Relaxed point defects in Pt5MgSi (P4/mmm)

Each is one defect in a periodic cell, named by the atoms that it adds and removes. Nearby atoms may have rearranged, and its site needn't be the most stable one. Unless it was free, the lattice is the bulk crystal's, which may come from another functional.

One Pt vacancy (Mg8Pt39Si8), relaxed in r2SCAN:
55
Lattice="0 -7.825 7.0299 -7.825 0 7.0299 -15.65 -15.65 14.0598" pbc="T T T"
Si -3.912 -3.912 3.515
Si 0 -3.912 3.515
Si -3.912 0 3.515
Pt -1.955 -3.92 4.986
Pt -3.92 -1.955 4.986
Pt -7.825 -7.825 7.03
Pt -3.877 -7.825 7.03
Mg -5.866 -5.866 7.03
Mg -1.898 -5.927 7.03
Pt -7.825 -3.877 7.03
Pt -3.912 -3.912 7.03
Mg -5.927 -1.898 7.03
Pt -7.825 -9.781 9.067
Pt -3.905 -9.78 9.074
Pt -9.781 -7.825 9.067
Pt -5.869 -7.825 9.067
Pt -7.825 -5.869 9.067
Pt -9.78 -3.905 9.074
Si -11.737 -11.737 10.545
Si -7.825 -11.737 10.545
Si -11.737 -7.825 10.545
Si -7.825 -7.825 10.562
Pt -9.78 -11.73 12.016
Pt -5.87 -11.73 12.016
Pt -11.73 -9.78 12.016
Pt -7.825 -9.78 12.004
Pt -9.78 -7.825 12.004
Pt -5.87 -7.825 12.004
Pt -11.73 -5.87 12.016
Pt -7.825 -5.87 12.004
Pt -11.773 -15.65 14.06
Mg -13.752 -13.752 14.06
Mg -9.784 -13.691 14.06
Pt -15.65 -11.773 14.06
Pt -11.737 -11.737 14.06
Mg -13.691 -9.784 14.06
Mg -9.723 -9.723 14.06
Pt -15.65 -17.605 16.116
Pt -11.745 -17.605 16.104
Pt -17.605 -15.65 16.116
Pt -13.695 -15.65 16.116
Pt -15.65 -13.695 16.116
Pt -11.745 -13.695 16.104
Pt -17.605 -11.745 16.104
Pt -13.695 -11.745 16.104
Si -15.65 -15.65 17.558
Pt -13.695 -19.57 19.046
Pt -19.57 -13.695 19.046
Pt -15.65 -17.606 19.052
Pt -17.606 -15.65 19.052
Pt -13.694 -15.65 19.052
Pt -15.65 -13.694 19.052
Mg -17.609 -17.609 21.09
Pt -19.555 -21.52 23.134
Pt -21.52 -19.555 23.134
